Relaxed structures from a DFT study of an O vacancy near the interface of Si4O5N2 on Si(001)

They can include metastable forms and reference structures, such as a clean host or a free molecule. Learned potentials proposed many of the starting structures, and made any amorphous part.

A reaction's end (H7N22O53Si154, charge +1), relaxed in r2SCAN:
236
Lattice="11.5491 0 0 0 11.5491 0 -0.5436 -0.5228 28.8671" pbc="T T T"
O 10.945 7.45 0.17
O 0.425 11.381 0.313
O 3.332 11.357 0.328
Si 10.332 11.458 0.508
Si 2.211 3.623 0.643
Si 9.336 3.937 0.629
O 5.18 6.084 0.592
Si 4.599 7.596 0.638
Si 4.974 11.312 0.635
Si 5.232 3.358 0.861
Si 9.501 7.527 1.024
Si 2.3 7.634 1.01
Si 1.875 11.389 1.128
Si 9.581 1.838 1.806
O 5.597 8.132 1.81
Si 5.494 5.311 2.049
Si 1.799 5.574 2.019
Si 9.564 9.64 1.989
Si 5.503 1.512 2.142
Si 1.851 1.874 2.214
Si 9.392 5.599 2.269
Si 5.558 9.711 2.29
Si 1.836 9.456 2.381
Si 7.603 1.752 3.263
Si 11.37 1.881 3.406
Si 11.422 5.593 3.443
Si 7.399 5.656 3.441
Si 7.627 9.687 3.408
Si 3.655 5.593 3.503
Si 11.358 9.477 3.521
Si 3.702 1.754 3.625
Si 3.706 9.582 3.737
Si 7.505 3.676 4.732
Si 7.501 7.644 4.726
Si 11.374 -0.082 4.781
Si 7.589 -0.035 4.825
Si 11.367 7.521 4.825
Si 3.704 3.709 4.91
Si 11.387 3.72 4.857
Si 3.703 7.531 4.879
Si 3.645 -0.082 5.041
Si 9.414 7.536 6.143
Si 9.486 -0.104 6.189
Si 1.752 3.683 6.234
Si 5.648 3.675 6.211
Si 9.421 3.703 6.16
Si 1.743 7.535 6.195
Si 5.64 7.56 6.193
Si 1.674 11.433 6.248
Si 5.658 11.431 6.215
Si 9.42 5.624 7.539
Si 1.708 9.472 7.534
Si 5.612 9.483 7.55
Si 9.444 9.477 7.508
Si 1.723 1.773 7.605
Si 5.622 1.762 7.586
Si 9.455 1.788 7.565
Si 1.745 5.62 7.581
Si 5.647 5.621 7.553
Si 3.674 1.722 8.91
Si 7.533 1.734 8.932
Si 3.697 5.605 8.919
Si 7.532 5.607 8.947
Si 11.351 5.607 8.926
Si 3.644 9.473 8.867
Si 7.534 9.469 8.901
Si 11.354 9.463 8.899
Si 11.362 1.754 8.95
Si 3.651 7.57 10.25
Si 3.677 3.633 10.25
Si 7.514 3.648 10.264
Si -0.184 3.661 10.288
Si -0.183 7.561 10.267
Si 7.523 7.558 10.273
Si 3.648 11.349 10.278
Si -0.184 11.358 10.304
Si 7.515 11.36 10.31
Si 1.762 3.605 11.621
Si 5.59 3.62 11.613
Si 9.424 3.588 11.607
Si 1.735 7.516 11.649
Si 5.574 7.615 11.602
Si 9.452 7.563 11.623
Si 5.555 11.335 11.65
Si 9.444 -0.204 11.672
Si 1.749 11.327 11.678
Si 5.502 5.629 12.81
Si 9.46 5.558 12.82
Si 1.739 5.53 12.939
Si 1.738 1.697 13.044
Si 5.562 1.688 13.012
Si 9.429 1.697 13.05
Si 1.781 9.413 13.08
Si 9.432 9.446 13.073
Si 5.595 9.474 13.107
Si 7.476 5.668 13.992
Si -0.231 5.354 14.215
Si 3.672 5.604 14.284
Si -0.195 1.644 14.423
Si 7.478 1.613 14.394
Si 3.666 1.751 14.415
Si -0.178 9.344 14.406
Si 3.691 9.4 14.522
Si 7.538 9.531 14.515
Si 7.293 3.758 15.253
Si -0.176 7.266 15.504
Si 7.445 7.429 15.536
Si 3.581 3.736 15.722
Si 3.737 -0.154 15.803
Si -0.285 3.534 15.818
Si 3.688 7.403 15.846
Si -0.173 11.25 15.812
Si 7.597 -0.149 16.115
Si 9.028 3.716 16.711
Si 9.39 6.897 16.66
Si 5.593 4.351 16.765
Si 5.709 6.694 16.921
Si 1.641 6.793 16.89
Si 1.758 0.195 17.001
H 1.719 1.691 16.963
Si 1.68 4.303 17.047
Si 5.536 -0.111 17.351
N 9.214 5.279 17.396
Si 9.723 -0.069 17.501
O 8.259 2.605 17.734
O 1.339 7.767 18.194
O 6.032 3.879 18.315
N 9.595 7.524 18.275
O 5.268 10.059 18.263
N 5.604 1.274 18.466
O 1.98 3.674 18.546
O 6.175 6.832 18.5
O 10.24 1.085 18.577
Si 6.868 2.518 18.596
O 9.822 10.181 18.724
Si 9.599 5.913 18.911
Si 1.814 -0.023 19.329
Si 9.155 8.71 19.321
O 11.053 5.439 19.451
Si 1.736 8.317 19.645
O 3.325 8.659 19.641
Si 4.348 9.919 19.616
N 3.492 -0.127 19.697
Si 4.505 1.292 19.843
Si 7.002 6.955 19.882
N 7.591 8.625 19.903
N 1.035 9.962 19.86
N 1.024 1.49 19.97
Si 1.918 3.043 20.041
Si 10.863 1.351 20.083
O 7.398 2.291 20.101
N 8.426 5.905 20.14
Si 10.954 10.129 20.192
N 3.473 2.526 20.598
O 10.192 8.79 20.624
O 7.516 -0.329 20.744
O 1.285 7.086 20.656
Si 0.381 5.688 20.807
O 10.581 -0.05 20.903
O 10.141 2.495 20.948
O 5.331 9.704 20.88
O 1.28 4.293 20.951
H 6.044 6.747 20.964
Si 6.942 9.732 21.049
Si 7.042 1.165 21.234
N 5.361 1.152 21.374
Si 8.992 5.639 21.761
N 10.725 5.876 22.039
Si 3.903 1.669 22.137
H 2.909 0.598 22.215
Si 9.248 2.66 22.327
O 8.616 4.144 22.266
O 8.009 1.61 22.452
O 7.368 9.274 22.544
O 8.077 6.708 22.553
H 0.863 11.13 22.919
Si 7.255 7.855 23.333
O 5.667 7.496 23.372
O 10.207 2.411 23.59
O 4.039 2.184 23.675
Si 10.988 6.229 23.724
H 1.222 4.722 23.806
O 10.869 7.825 24.046
N 0.886 5.524 24.323
O 3.274 8.181 24.313
Si 1.139 -0.364 24.364
H 7.119 4.459 24.373
O 9.666 5.625 24.459
O 2.676 0.082 24.594
Si 4.74 7.59 24.7
N 7.873 7.834 24.924
O 0.184 0.776 25.004
Si 3.725 1.233 25.005
Si 10.494 1.803 25.069
N 0.926 9.623 25.052
N 7.153 5.04 25.198
Si 8.425 6.174 25.346
Si 10.957 8.877 25.294
O 4.644 6.109 25.391
O 9.835 10.038 25.359
O 5.076 0.495 25.476
Si 2.236 8.629 25.498
O 9.211 1.02 25.66
N 5.412 8.705 25.823
O 10.84 3.04 26.024
Si 1.385 5.672 25.982
Si 7.091 8.915 26.048
N 7.318 10.631 26.044
Si 8.947 -0.466 26.247
O 3.099 2.137 26.174
Si 5.78 5.237 26.197
O 1.812 7.216 26.167
O 2.539 4.639 26.459
O 2.993 9.489 26.625
Si 6.018 0.021 26.72
O 10.902 8.062 26.69
N 5.161 3.773 26.845
N 0.054 5.412 27.046
N 8.92 6.265 26.961
Si 3.458 3.446 27.077
Si 4.476 9.192 27.168
O 6.585 1.371 27.419
Si -0.38 3.789 27.408
O 6.335 6.139 27.436
Si 10.503 6.669 27.434
O 7.49 8.471 27.565
O 9.287 11.023 27.831
N 5.133 10.618 27.89
Si 6.143 2.846 27.981
Si 7.669 6.889 27.971
O 0.779 2.94 28.144
O 4.368 7.968 28.205
O 7.507 3.554 28.488
O 9.991 3.787 28.483
H 1.252 7.364 28.518
N 3.229 3.086 28.77

A reaction's end (H7N22O53Si154, charge +1), relaxed in r2SCAN:
236
Lattice="11.5491 0 0 0 11.5491 0 -0.5436 -0.5228 28.8671" pbc="T T T"
O 10.921 7.326 0.136
O 0.387 11.343 0.279
O 3.279 11.3 0.291
Si 9.298 3.828 0.541
Si 10.294 11.412 0.509
O 5.108 6.028 0.552
Si 4.54 7.544 0.611
Si 4.922 11.255 0.606
Si 2.19 3.554 0.67
Si 5.183 3.281 0.824
Si 9.481 7.455 1.004
Si 2.255 7.583 1.029
Si 1.832 11.344 1.114
O 5.598 8.099 1.718
Si 9.562 1.787 1.806
Si 5.462 5.251 2.004
Si 1.792 5.519 2.033
Si 9.552 9.58 1.97
Si 5.477 1.454 2.123
Si 1.836 1.816 2.235
Si 9.391 5.507 2.202
Si 5.54 9.662 2.249
Si 1.808 9.423 2.382
Si 7.579 1.716 3.254
Si 11.352 1.853 3.413
Si 7.391 5.604 3.385
Si 11.401 5.551 3.43
Si 7.607 9.649 3.385
Si 3.657 5.558 3.5
Si 11.335 9.453 3.525
Si 3.697 1.714 3.63
Si 3.7 9.551 3.717
Si 7.494 3.653 4.718
Si 7.498 7.602 4.694
Si 7.582 -0.068 4.815
Si 11.354 7.492 4.815
Si 11.363 11.446 4.79
Si 3.704 3.682 4.909
Si 11.377 3.697 4.862
Si 3.702 7.508 4.87
Si 3.651 11.431 5.042
Si 9.404 7.53 6.136
Si 9.475 -0.107 6.195
Si 1.75 3.682 6.234
Si 5.648 3.673 6.212
Si 9.41 3.7 6.159
Si 1.738 7.531 6.185
Si 5.644 7.552 6.182
Si 5.661 11.424 6.222
Si 1.676 11.43 6.25
Si 9.418 5.627 7.542
Si 1.713 9.472 7.536
Si 9.445 9.477 7.512
Si 1.732 1.779 7.61
Si 5.631 1.768 7.593
Si 9.453 1.795 7.571
Si 1.75 5.626 7.579
Si 5.652 5.625 7.554
Si 5.624 9.479 7.552
Si 3.686 1.758 8.924
Si 7.539 1.763 8.95
Si 3.702 5.635 8.92
Si 11.358 5.632 8.926
Si 3.655 9.497 8.873
Si 7.542 9.491 8.915
Si 11.361 9.486 8.905
Si 11.37 1.782 8.956
Si 7.536 5.631 8.955
Si -0.169 -0.158 10.312
Si 3.667 -0.165 10.286
Si 7.53 -0.156 10.326
Si -0.168 3.697 10.297
Si 3.692 3.681 10.269
Si 7.527 3.685 10.287
Si -0.168 7.588 10.275
Si 3.667 7.6 10.26
Si 7.538 7.585 10.287
Si 9.446 3.65 11.627
Si 1.777 3.665 11.643
Si 5.603 3.691 11.644
Si 9.471 7.611 11.635
Si 5.59 7.665 11.618
Si 1.771 -0.164 11.689
Si 5.571 -0.154 11.67
Si 9.464 -0.149 11.688
Si 1.754 7.567 11.661
Si 9.491 5.622 12.853
Si 5.546 5.704 12.863
Si 5.57 1.761 13.033
Si 1.764 5.595 12.971
Si 1.755 1.76 13.068
Si 9.453 1.765 13.067
Si 1.81 9.472 13.087
Si 5.623 9.53 13.12
Si 9.459 9.501 13.082
Si 7.528 5.782 14.057
Si -0.202 5.455 14.263
Si 3.7 5.683 14.323
Si 7.491 1.728 14.397
Si -0.144 9.436 14.412
Si -0.172 1.719 14.454
Si 3.678 1.819 14.455
Si 3.72 9.468 14.537
Si 7.567 9.631 14.523
Si 7.339 3.864 15.3
Si -0.11 7.383 15.545
Si 7.541 7.56 15.606
Si -0.177 -0.223 15.834
Si 3.744 -0.098 15.836
Si -0.249 3.627 15.845
Si 3.623 3.818 15.764
Si 3.738 7.486 15.888
Si 7.638 -0.014 16.075
Si 9.083 3.87 16.756
Si 5.637 4.451 16.817
Si 9.504 7.107 16.791
Si 5.786 6.808 16.955
Si 1.692 6.901 16.957
Si 1.756 0.159 17.056
H 1.744 1.658 17.112
Si 1.713 4.388 17.076
Si 5.598 -0.044 17.322
N 9.3 5.445 17.415
Si 9.695 -0.038 17.514
O 8.336 2.771 17.805
O 5.377 10.11 18.233
O 1.373 7.857 18.276
N 5.677 1.343 18.445
O 6.062 3.957 18.366
N 9.801 7.639 18.448
O 6.279 6.998 18.519
O 9.503 10.236 18.507
O 10.254 1.092 18.609
Si 6.928 2.605 18.62
O 1.985 3.723 18.567
Si 9.713 6.005 18.949
Si 1.864 -0.048 19.397
O 11.145 5.433 19.462
Si 9.413 8.938 19.459
N 3.58 -0.101 19.638
O 3.424 8.668 19.608
Si 4.445 9.938 19.572
Si 1.818 8.371 19.733
Si 4.565 1.322 19.797
Si 7.142 7.062 19.887
N 1.069 1.495 19.99
Si 1.944 3.047 20.038
N 7.824 8.656 20.045
Si 10.894 1.334 20.091
O 7.423 2.316 20.13
N 8.482 5.91 20.115
N 1.222 9.999 20.16
N 3.508 2.534 20.573
O 1.347 7.103 20.733
O 7.579 -0.307 20.824
Si 0.447 5.684 20.821
O 10.389 9.064 20.825
O 5.428 9.7 20.837
O 10.158 2.523 20.92
H 6.162 6.828 20.948
O 1.348 4.299 20.995
O 10.676 0.044 21.064
Si 7.033 9.741 21.086
Si 7.06 1.178 21.248
Si -0.068 10.214 21.28
N 5.38 1.154 21.362
Si 8.995 5.623 21.712
N 10.732 5.819 22.023
H 2.897 0.535 22.072
Si 3.889 1.623 22.067
O 8.588 4.15 22.236
Si 9.242 2.677 22.272
O 8.007 1.637 22.477
O 8.134 6.69 22.575
O 7.334 9.271 22.627
Si 7.253 7.81 23.317
O 5.671 7.391 23.351
O 3.919 2.053 23.642
O 10.166 2.476 23.577
H 1.41 4.961 23.642
Si 10.907 6.086 23.705
H 0.845 8.744 23.819
Si 0.989 10.967 23.841
O 10.661 7.702 24
O 2.463 -0.068 24.338
N 0.838 5.474 24.302
O 3.243 8.005 24.258
H 7.076 4.348 24.359
O -0.022 0.471 24.518
O 9.633 5.478 24.501
Si 4.738 7.466 24.662
N 0.881 9.282 24.694
Si 3.558 1.036 24.896
Si 10.478 1.654 24.921
N 7.828 7.744 24.936
N 7.099 4.931 25.184
Si 8.363 6.066 25.334
Si 10.784 8.687 25.278
O 4.886 0.244 25.377
O 4.601 6 25.365
O 9.823 9.942 25.438
Si 2.244 8.412 25.469
O 9.207 0.918 25.604
N 5.333 8.617 25.793
O -0.472 2.716 25.967
Si 1.339 5.515 25.957
Si 7.018 8.823 26.041
N 7.255 10.543 26.007
O 3.014 1.924 26.131
Si 5.724 5.121 26.182
O 1.839 7.046 26.205
Si 8.875 11.023 26.255
O 2.467 4.441 26.37
O 2.876 9.428 26.521
Si 5.901 -0.087 26.624
O 10.931 7.894 26.655
N 5.081 3.653 26.79
N 8.863 6.184 26.948
Si 3.389 3.262 27.015
N -0.015 5.235 26.976
Si 4.371 9.124 27.122
O 6.465 1.285 27.273
Si -0.397 3.583 27.33
O 6.285 6.033 27.417
Si 10.459 6.5 27.415
O 7.404 8.384 27.559
N 5.037 10.54 27.833
O 9.206 10.99 27.836
Si 6.061 2.732 27.93
Si 7.611 6.803 27.966
O 4.222 7.893 28.136
O 0.705 2.835 28.222
O 9.845 3.564 28.239
O 7.413 3.43 28.471
H 1.202 7.292 28.532
N 3.175 2.973 28.723

A reaction's end (H7N22O53Si154, charge +1), relaxed in r2SCAN:
236
Lattice="11.5491 0 0 0 11.5491 0 -0.5436 -0.5228 28.8671" pbc="T T T"
O 10.904 7.316 0.138
O 3.289 11.314 0.308
O 0.389 11.35 0.289
Si 9.291 3.834 0.541
Si 10.294 11.411 0.497
O 5.132 6.026 0.573
Si 4.556 7.538 0.632
Si 4.931 11.252 0.613
Si 2.193 3.561 0.671
Si 5.184 3.283 0.818
Si 9.465 7.453 0.997
Si 2.263 7.586 1.017
Si 1.836 11.35 1.116
Si 9.558 1.788 1.8
O 5.572 8.084 1.785
Si 5.466 5.242 2.02
Si 1.793 5.527 2.032
Si 9.549 9.579 1.963
Si 5.479 1.457 2.124
Si 1.836 1.822 2.236
Si 9.386 5.51 2.205
Si 5.535 9.664 2.267
Si 1.81 9.423 2.377
Si 7.58 1.72 3.254
Si 11.348 1.858 3.408
Si 7.393 5.604 3.397
Si 11.399 5.556 3.426
Si 7.611 9.652 3.386
Si 3.655 5.563 3.505
Si 11.334 9.455 3.517
Si 3.698 1.72 3.63
Si 3.692 9.561 3.727
Si 7.495 3.652 4.724
Si 7.499 7.606 4.697
Si 7.582 -0.065 4.815
Si 11.352 7.497 4.813
Si 11.361 11.449 4.784
Si 3.702 3.686 4.912
Si 11.376 3.701 4.858
Si 3.701 7.514 4.873
Si 3.646 11.441 5.047
Si 9.404 7.533 6.137
Si 9.475 -0.103 6.194
Si 1.747 3.685 6.233
Si 5.646 3.675 6.213
Si 9.411 3.703 6.16
Si 1.736 7.535 6.185
Si 5.644 7.557 6.183
Si 5.66 11.428 6.222
Si 1.671 -0.113 6.251
Si 9.418 5.63 7.542
Si 1.712 9.477 7.535
Si 9.444 9.481 7.512
Si 1.729 1.784 7.611
Si 5.63 1.772 7.594
Si 9.454 1.798 7.573
Si 1.748 5.63 7.577
Si 5.652 5.629 7.553
Si 5.623 9.483 7.553
Si 3.684 1.761 8.923
Si 3.701 5.638 8.918
Si 11.357 5.636 8.925
Si 3.653 9.5 8.871
Si 7.541 9.495 8.917
Si 11.36 9.49 8.904
Si 7.538 1.768 8.951
Si 11.369 1.786 8.958
Si 7.534 5.633 8.955
Si -0.169 -0.154 10.312
Si 3.667 -0.162 10.285
Si 7.528 -0.151 10.327
Si -0.169 3.703 10.296
Si 3.692 3.685 10.267
Si 7.524 3.689 10.291
Si -0.168 7.591 10.274
Si 3.666 7.603 10.258
Si 7.536 7.586 10.286
Si 1.777 3.671 11.639
Si 5.598 3.694 11.648
Si 9.447 3.656 11.627
Si 9.47 7.611 11.632
Si 5.588 7.665 11.617
Si 1.771 -0.162 11.688
Si 5.568 -0.151 11.672
Si 9.464 -0.145 11.687
Si 1.753 7.569 11.659
Si 9.494 5.625 12.857
Si 5.543 5.708 12.868
Si 5.565 1.762 13.037
Si 1.766 5.599 12.971
Si 1.755 1.766 13.059
Si 9.453 1.77 13.064
Si 1.81 9.474 13.084
Si 5.625 9.53 13.118
Si 9.455 9.501 13.075
Si 7.528 5.784 14.057
Si -0.196 5.457 14.266
Si 3.696 5.689 14.332
Si -0.167 1.732 14.446
Si 7.492 1.735 14.393
Si -0.149 9.433 14.402
Si 3.667 1.83 14.459
Si 3.72 9.463 14.533
Si 7.569 9.627 14.521
Si 7.34 3.867 15.302
Si -0.115 7.387 15.547
Si 7.543 7.558 15.607
Si -0.203 -0.219 15.812
Si 3.745 -0.1 15.827
Si 3.62 3.827 15.776
Si -0.246 3.629 15.851
Si 3.738 7.492 15.903
Si 7.642 -0.011 16.063
Si 9.085 3.863 16.756
Si 5.64 4.453 16.822
Si 9.502 7.091 16.793
Si 1.737 0.114 17.025
Si 5.794 6.81 16.964
Si 1.682 6.92 16.966
Si 1.711 4.395 17.094
H 1.735 1.607 17.186
Si 5.604 -0.038 17.3
N 9.307 5.432 17.422
Si 9.692 -0.033 17.51
O 8.338 2.757 17.8
O 5.383 10.095 18.188
O 1.361 7.909 18.297
N 5.682 1.331 18.442
O 6.064 3.948 18.368
N 9.821 7.624 18.44
O 6.302 7.012 18.522
O 9.536 10.221 18.478
O 10.258 1.083 18.617
Si 6.933 2.598 18.62
O 1.991 3.718 18.581
Si 9.727 5.994 18.957
Si 1.883 0.005 19.361
Si 9.45 8.931 19.443
O 11.157 5.416 19.474
Si 4.482 9.921 19.536
N 3.588 -0.123 19.62
O 3.469 8.632 19.619
Si 4.581 1.311 19.8
Si 1.891 8.245 19.763
Si 7.168 7.071 19.892
N 1.077 1.481 19.984
Si 1.954 3.034 20.049
N 7.864 8.665 20.043
Si 10.895 1.303 20.104
O 7.425 2.313 20.128
N 8.496 5.915 20.12
N 1.399 9.951 20.426
N 3.513 2.505 20.575
O 1.428 7 20.73
O 7.608 -0.302 20.818
O 10.491 9.04 20.752
O 5.46 9.711 20.8
O 10.168 2.484 20.945
Si 0.441 5.631 20.852
H 6.171 6.857 20.941
O 10.718 -0.01 21.04
O 1.329 4.24 21.021
Si 7.065 9.744 21.083
H 2.159 10.082 21.107
Si 7.075 1.176 21.25
N 5.393 1.133 21.357
Si -0.103 10.171 21.498
Si 8.998 5.638 21.73
N 10.737 5.836 22.032
H 2.931 0.493 22.071
Si 3.905 1.598 22.077
O 8.586 4.154 22.212
Si 9.241 2.686 22.29
O 8.007 1.641 22.483
O 8.104 6.705 22.554
O 7.336 9.278 22.62
O 5.638 7.435 23.348
Si 7.228 7.817 23.325
O 3.926 2.037 23.64
O 10.143 2.521 23.605
Si 10.933 6.145 23.72
H 1.191 4.683 23.75
O 10.75 7.744 24.012
Si 0.96 10.882 24.071
O 2.46 -0.059 24.33
H 7.057 4.367 24.339
N 0.842 5.46 24.297
O 3.218 8.087 24.281
O -0.033 0.525 24.479
O 9.622 5.527 24.463
Si 4.697 7.51 24.667
Si 3.547 1.033 24.91
Si 10.468 1.676 24.938
N 7.817 7.747 24.927
N 0.847 9.458 24.999
N 7.086 4.949 25.164
O 4.582 6.027 25.35
Si 8.358 6.08 25.325
Si 10.864 8.745 25.295
O 4.875 0.25 25.4
O 9.773 9.924 25.406
Si 2.179 8.498 25.48
O 9.203 0.927 25.612
N 5.347 8.622 25.804
O -0.474 2.735 25.979
Si 1.333 5.548 25.955
Si 7.028 8.831 26.038
N 7.251 10.554 26.011
O 2.999 1.948 26.122
Si 5.707 5.145 26.16
O 1.793 7.084 26.172
Si 8.879 11.014 26.24
O 2.458 4.468 26.383
Si 5.903 -0.083 26.638
O 2.918 9.403 26.583
O 10.872 7.9 26.664
N 5.073 3.671 26.78
N 8.848 6.159 26.944
Si 3.381 3.285 27.011
N -0.014 5.25 26.992
Si 4.402 9.111 27.145
O 6.46 1.3 27.272
Si -0.396 3.604 27.341
O 6.27 6.043 27.403
Si 10.442 6.51 27.409
O 7.423 8.384 27.553
O 9.215 10.989 27.826
Si 6.058 2.751 27.917
N 5.063 10.539 27.857
Si 7.603 6.798 27.952
O 0.701 2.842 28.231
O 4.298 7.891 28.181
O 9.846 3.568 28.251
O 7.407 3.446 28.473
H 1.2 7.297 28.525
N 3.175 2.983 28.723

A reaction's end (H7N22O53Si154, charge +1), relaxed in r2SCAN:
236
Lattice="11.5491 0 0 0 11.5491 0 -0.5436 -0.5228 28.8671" pbc="T T T"
O 10.914 7.328 0.134
O 3.294 11.315 0.308
O 0.395 11.353 0.287
Si 9.299 3.839 0.534
Si 10.301 11.418 0.495
O 5.131 6.031 0.569
Si 4.557 7.544 0.629
Si 4.936 11.257 0.616
Si 2.194 3.567 0.671
Si 5.184 3.287 0.82
Si 9.477 7.46 0.998
Si 2.264 7.59 1.018
Si 1.841 11.352 1.116
Si 9.564 1.794 1.798
O 5.578 8.088 1.777
Si 5.47 5.248 2.016
Si 1.798 5.531 2.034
Si 9.554 9.586 1.962
Si 5.482 1.461 2.125
Si 1.84 1.825 2.235
Si 9.396 5.514 2.201
Si 5.54 9.665 2.267
Si 1.814 9.426 2.378
Si 7.585 1.722 3.253
Si 11.353 1.859 3.408
Si 7.4 5.604 3.391
Si 11.405 5.557 3.429
Si 7.615 9.653 3.386
Si 3.661 5.564 3.505
Si 11.338 9.457 3.518
Si 3.701 1.722 3.631
Si 3.696 9.561 3.727
Si 7.5 3.654 4.723
Si 7.503 7.605 4.695
Si 7.586 -0.064 4.814
Si 11.356 7.498 4.814
Si 11.364 11.45 4.785
Si 3.706 3.687 4.912
Si 11.38 3.701 4.859
Si 3.705 7.514 4.874
Si 3.65 11.441 5.047
Si 9.408 7.532 6.138
Si 9.478 -0.105 6.194
Si 1.751 3.684 6.234
Si 5.651 3.674 6.213
Si 9.415 3.701 6.161
Si 1.74 7.534 6.186
Si 5.649 7.555 6.183
Si 5.664 11.427 6.222
Si 1.674 11.435 6.251
Si 9.421 5.629 7.543
Si 1.714 9.475 7.536
Si 9.447 9.479 7.513
Si 1.732 1.782 7.612
Si 5.634 1.769 7.594
Si 9.457 1.795 7.573
Si 1.75 5.628 7.579
Si 5.655 5.627 7.555
Si 5.626 9.481 7.553
Si 3.687 1.757 8.924
Si 3.704 5.634 8.92
Si 11.359 5.632 8.928
Si 3.656 9.497 8.872
Si 7.543 9.491 8.918
Si 11.362 9.486 8.906
Si 7.542 1.762 8.951
Si 11.371 1.782 8.959
Si 7.538 5.63 8.957
Si -0.167 -0.158 10.314
Si 3.668 -0.166 10.287
Si 7.531 -0.157 10.329
Si -0.168 3.697 10.299
Si 3.693 3.679 10.269
Si 7.528 3.683 10.29
Si -0.167 7.588 10.276
Si 3.667 7.599 10.259
Si 7.537 7.583 10.29
Si 9.448 3.648 11.63
Si 1.778 3.662 11.643
Si 5.603 3.687 11.647
Si 9.472 7.607 11.636
Si 5.587 7.66 11.62
Si 1.772 -0.167 11.691
Si 5.57 -0.157 11.672
Si 9.466 -0.152 11.69
Si 1.754 7.563 11.661
Si 9.493 5.618 12.857
Si 5.544 5.699 12.866
Si 5.566 1.756 13.037
Si 1.767 5.591 12.971
Si 1.754 1.758 13.068
Si 9.453 1.761 13.068
Si 1.811 9.468 13.087
Si 5.619 9.526 13.121
Si 9.461 9.496 13.082
Si 7.528 5.779 14.056
Si -0.198 5.449 14.264
Si 3.698 5.673 14.329
Si 7.491 1.727 14.397
Si -0.142 9.424 14.413
Si -0.173 1.716 14.456
Si 3.673 1.816 14.46
Si 3.716 9.46 14.54
Si 7.567 9.62 14.519
Si 7.337 3.862 15.3
Si -0.098 7.372 15.552
Si 7.547 7.553 15.609
Si -0.177 -0.232 15.831
Si 3.731 -0.104 15.838
Si -0.248 3.622 15.848
Si 3.619 3.81 15.778
Si 3.741 7.477 15.891
Si 7.628 -0.025 16.068
Si 9.082 3.87 16.752
Si 5.636 4.448 16.821
Si 9.513 7.098 16.789
Si 5.79 6.804 16.955
Si 1.702 6.891 16.97
Si 1.746 0.142 17.072
H 1.731 1.639 17.149
Si 1.708 4.369 17.099
Si 5.587 -0.053 17.313
N 9.302 5.441 17.422
Si 9.685 -0.053 17.495
O 8.333 2.763 17.797
O 5.363 10.1 18.222
O 1.4 7.87 18.279
N 5.673 1.331 18.443
O 6.06 3.946 18.372
N 9.827 7.636 18.446
O 6.282 7 18.519
O 9.522 10.252 18.541
O 10.234 1.102 18.6
Si 6.925 2.593 18.61
O 1.954 3.664 18.585
Si 9.72 6.002 18.956
Si 1.848 -0.086 19.413
O 11.144 5.416 19.474
Si 9.427 8.922 19.455
N 3.568 -0.11 19.637
Si 4.448 9.94 19.573
Si 1.828 8.357 19.749
O 3.435 8.668 19.651
Si 4.557 1.31 19.793
Si 7.142 7.067 19.888
Si 10.883 1.39 20.048
N 7.829 8.667 20.03
N 1.04 1.451 20.051
O 7.444 2.292 20.112
Si 1.938 3.029 20.073
N 8.487 5.928 20.118
N 1.2 9.982 20.185
N 3.499 2.502 20.591
O 1.353 7.085 20.725
Si 0.441 5.678 20.84
O 5.465 9.766 20.822
O 7.697 -0.302 20.882
O 10.143 2.512 20.939
H 6.153 6.851 20.944
O 10.362 9.072 20.851
H 9.57 -0.218 21.041
O 10.54 -0.001 21.023
O 1.331 4.277 21.013
Si 7.059 9.74 21.093
N 5.398 1.134 21.344
Si 7.07 1.19 21.253
Si -0.009 10.097 21.423
Si 8.997 5.663 21.727
N 10.73 5.843 22.029
H 2.949 0.471 22.086
Si 3.905 1.583 22.081
O 8.566 4.182 22.217
Si 9.229 2.727 22.3
O 8.011 1.66 22.481
O 8.105 6.724 22.554
O 7.344 9.287 22.628
Si 7.232 7.827 23.335
O 5.646 7.443 23.352
O 3.946 2.042 23.639
O 10.148 2.538 23.596
H 1.24 4.74 23.718
Si 10.933 6.153 23.715
O 10.747 7.753 24.004
Si 0.984 10.894 24.057
O 2.47 -0.043 24.34
H 7.049 4.393 24.332
N 0.841 5.469 24.294
O 3.225 8.089 24.28
O -0.033 0.531 24.429
O 9.625 5.536 24.465
Si 4.702 7.517 24.67
Si 3.562 1.047 24.913
Si 10.481 1.683 24.925
N 7.823 7.757 24.935
N 0.853 9.467 24.976
N 7.091 4.958 25.169
Si 8.363 6.088 25.33
Si 10.868 8.754 25.284
O 4.886 0.261 25.404
O 4.589 6.035 25.354
O 9.78 9.937 25.398
Si 2.184 8.505 25.471
O 9.217 0.933 25.597
N 5.352 8.632 25.807
O -0.453 2.734 25.968
Si 1.337 5.557 25.951
Si 7.032 8.84 26.045
N 7.258 10.563 26.014
O 3.007 1.962 26.121
Si 5.713 5.154 26.167
O 1.795 7.095 26.169
Si 8.888 11.023 26.237
O 2.464 4.481 26.382
Si 5.91 -0.075 26.645
O 2.918 9.415 26.575
O 10.878 7.911 26.654
N 5.078 3.68 26.785
N 8.853 6.169 26.947
Si 3.386 3.297 27.013
N -0.014 5.257 26.982
Si 4.401 9.121 27.143
O 6.469 1.309 27.277
Si -0.391 3.609 27.332
O 6.276 6.052 27.408
Si 10.449 6.522 27.404
O 7.426 8.394 27.56
O 9.228 11.003 27.821
Si 6.06 2.759 27.922
N 5.066 10.546 27.858
Si 7.609 6.807 27.958
O 0.704 2.853 28.229
O 9.843 3.559 28.228
O 4.292 7.899 28.177
O 7.407 3.457 28.478
H 1.209 7.297 28.522
N 3.177 2.99 28.723
